Relaxed crystal structures

KPrGeSe4 (P21), relaxed in r2SCAN:
{"group": "P2_1", "cell": {"a": 6.923, "b": 7.109, "c": 9.016, "beta": 107.6}, "sites": [["K", "2a", 0.2435, 0, 0.4376], ["Pr", "2a", 0.2705, 0.9943, 0.9471], ["Ge", "2a", 0.2793, 0.5269, 0.1809], ["Se", "2a", 0.0775, 0.5844, 0.9228], ["Se", "2a", 0.0796, 0.5324, 0.3469], ["Se", "2a", 0.4714, 0.2656, 0.7683], ["Se", "2a", 0.4832, 0.2545, 0.2155]]}

KGaGe2Se6 (P1), relaxed in r2SCAN:
{"group": "P1", "cell": {"a": 6.713, "b": 6.619, "c": 6.689, "alpha": 100.79, "beta": 100.99, "gamma": 98.71}, "sites": [["K", "1a", 0, 0, 0], ["Ga", "1a", 0.4102, 0.5425, 0.8207], ["Ge", "1a", 0.5522, 0.8096, 0.4075], ["Ge", "1a", 0.8309, 0.3877, 0.5622], ["Se", "1a", 0.1434, 0.2632, 0.5911], ["Se", "1a", 0.2839, 0.5942, 0.1387], ["Se", "1a", 0.6005, 0.1264, 0.2835], ["Se", "1a", 0.4521, 0.8765, 0.727], ["Se", "1a", 0.7421, 0.4388, 0.8876], ["Se", "1a", 0.8803, 0.7076, 0.4461]]}

KGe3AsSe5 (P1), relaxed in r2SCAN:
{"group": "P1", "cell": {"a": 6.7, "b": 6.703, "c": 6.636, "alpha": 99.51, "beta": 100.69, "gamma": 100.38}, "sites": [["K", "1a", 0, 0, 0], ["Ge", "1a", 0.4111, 0.5641, 0.8164], ["Ge", "1a", 0.586, 0.8304, 0.3972], ["Ge", "1a", 0.8318, 0.432, 0.5415], ["Se", "1a", 0.1379, 0.2881, 0.6039], ["Se", "1a", 0.2894, 0.6176, 0.1317], ["Se", "1a", 0.6012, 0.1516, 0.2784], ["Se", "1a", 0.4504, 0.8863, 0.711], ["Se", "1a", 0.7276, 0.4479, 0.8726], ["As", "1a", 0.9203, 0.7569, 0.4474]]}

K2Ge4Se9 (P1), relaxed in r2SCAN:
{"group": "P1", "cell": {"a": 6.614, "b": 8.355, "c": 8.799, "alpha": 107.51, "beta": 96.72, "gamma": 105.9}, "sites": [["K", "1a", 0.987, 0.019, 0.025], ["K", "1a", 0.2524, 0.7279, 0.6152], ["Ge", "1a", 0.471, 0.3709, 0.7515], ["Ge", "1a", 0.5902, 0.0549, 0.3976], ["Ge", "1a", 0.6822, 0.4073, 0.1774], ["Ge", "1a", 0.2381, 0.5902, 0.0923], ["Se", "1a", 0.592, 0.2044, 0.9072], ["Se", "1a", 0.1303, 0.3941, 0.8183], ["Se", "1a", 0.693, 0.622, 0.7394], ["Se", "1a", 0.7475, 0.9282, 0.5452], ["Se", "1a", 0.2944, 0.1303, 0.4947], ["Se", "1a", 0.8526, 0.294, 0.3526], ["Se", "1a", 0.3725, 0.4567, 0.268], ["Se", "1a", 0.9616, 0.6772, 0.2159], ["Se", "1a", 0.4499, 0.8766, 0.1073]]}

K2Ge4Se4S5 (P1), relaxed in r2SCAN:
{"group": "P1", "cell": {"a": 6.493, "b": 8.183, "c": 8.637, "alpha": 107.2, "beta": 96.15, "gamma": 107.93}, "sites": [["K", "1a", 0.987, 0.019, 0.025], ["K", "1a", 0.2703, 0.75, 0.599], ["Ge", "1a", 0.4859, 0.3973, 0.7279], ["Ge", "1a", 0.5993, 0.0771, 0.3712], ["Ge", "1a", 0.6999, 0.4235, 0.1552], ["Ge", "1a", 0.2554, 0.6151, 0.0756], ["Se", "1a", 0.5984, 0.2194, 0.8799], ["Se", "1a", 0.1386, 0.4154, 0.7976], ["S", "1a", 0.7108, 0.6435, 0.7226], ["S", "1a", 0.7505, 0.9628, 0.5149], ["Se", "1a", 0.2969, 0.1489, 0.4676], ["S", "1a", 0.8536, 0.3143, 0.3252], ["Se", "1a", 0.3914, 0.4799, 0.2526], ["S", "1a", 0.9808, 0.6842, 0.1902], ["S", "1a", 0.4578, 0.8977, 0.0922]]}
